Relaxed point defects in Zn2BeO3 (Imm2)

Each is one defect in a periodic cell, named by the atoms that it adds and removes. Nearby atoms may have rearranged, and its site needn't be the most stable one. Unless it was free, the lattice is the bulk crystal's, which may come from another functional.

One O vacancy (Be16O47Zn32), relaxed in r2SCAN:
95
Lattice="5.9698 0 -8.7438 5.9698 0 8.7438 -17.9093 -9.1037 0" pbc="T T T"
O -9.035 -7.762 -7.804
O 2.992 -1.35 -7.825
O -2.99 -4.534 -7.442
Be -1.489 -4.541 -6.539
Zn 4.47 -1.441 -6.545
O -7.464 -5.892 -5.644
O -4.475 -5.892 -5.644
O -1.502 -3.19 -5.624
O 1.502 -3.19 -5.624
O -13.415 -9.033 -5.305
O -10.464 -9.033 -5.305
Be -11.94 -9.064 -4.39
Be -8.969 -9.073 -4.39
Zn -5.97 -6.018 -4.393
Zn -2.975 -6.037 -4.39
Zn -3.001 -3.099 -4.367
Zn 0 -3.096 -4.376
O -5.97 -7.745 -3.46
O 0 -1.345 -3.471
O 3.014 -1.338 -3.481
O 5.97 -1.324 -3.469
O -8.946 -7.751 -3.434
O -11.94 -7.739 -3.435
O -5.97 -4.557 -3.068
O -3 -4.572 -3.057
O 0 -4.564 -3.066
Zn 1.518 -1.491 -2.252
Zn -13.434 -7.618 -2.183
Zn -10.445 -7.618 -2.183
Zn -7.448 -7.598 -2.188
Be -7.435 -4.565 -2.15
Be -4.504 -4.565 -2.15
Be -1.502 -4.56 -2.174
Zn 4.489 -1.459 -2.191
Zn 7.45 -1.459 -2.191
O -4.481 -3.191 -1.271
O -1.496 -3.19 -1.279
O 1.496 -3.19 -1.279
O 4.481 -3.191 -1.271
O -10.435 -5.898 -1.239
O -7.408 -5.911 -1.203
O -4.532 -5.911 -1.203
O -1.504 -5.898 -1.239
O -13.449 -9.092 -0.873
O -10.43 -9.092 -0.873
O 1.442 -0.016 -0.9
O 10.498 -0.016 -0.9
Be 0 -0.254 -0.192
Be -11.94 -9.101 0.028
Zn -8.933 -6.02 0.017
Zn -3.007 -6.02 0.017
Zn 0 -6.036 0.01
Zn -5.97 -3.101 0
Zn -2.989 -3.075 -0.01
Zn 0 -3.118 -0.019
Zn 2.989 -3.075 -0.01
Be 2.982 -0.001 0.028
Be 8.957 -0.001 0.028
Zn -5.97 -6.198 0.177
O -11.94 -7.756 0.944
O -8.875 -7.762 0.939
O 0 -1.363 0.909
O 2.978 -1.35 0.919
O 5.97 -1.354 0.92
O -5.97 -4.533 1.313
O -2.98 -4.534 1.301
O 0 -4.549 1.3
Zn -7.214 -7.579 2.021
Zn -4.726 -7.579 2.021
Zn -13.48 -7.619 2.171
Zn -10.399 -7.619 2.171
Be -4.48 -4.541 2.205
Be -1.496 -4.539 2.194
Be 1.496 -4.539 2.194
Zn 4.477 -1.47 2.185
Zn 7.462 -1.47 2.185
Zn 1.5 -1.441 2.199
O -7.473 -5.892 3.104
O -4.466 -5.892 3.104
O -1.484 -3.183 3.104
O 1.484 -3.183 3.104
O -13.439 -9.09 3.477
O -10.44 -9.09 3.477
Zn -5.97 -6.029 4.346
Be -11.94 -9.089 4.363
Be -8.94 -9.073 4.354
Zn -2.995 -6.037 4.354
Zn -2.969 -3.099 4.377
Zn 0 -3.071 4.379
O -8.963 -7.751 5.31
O 2.956 -1.338 5.263
O -2.97 -4.572 5.687
Zn 4.452 -1.491 6.492
Zn -10.461 -7.598 6.556
Be -4.468 -4.56 6.57
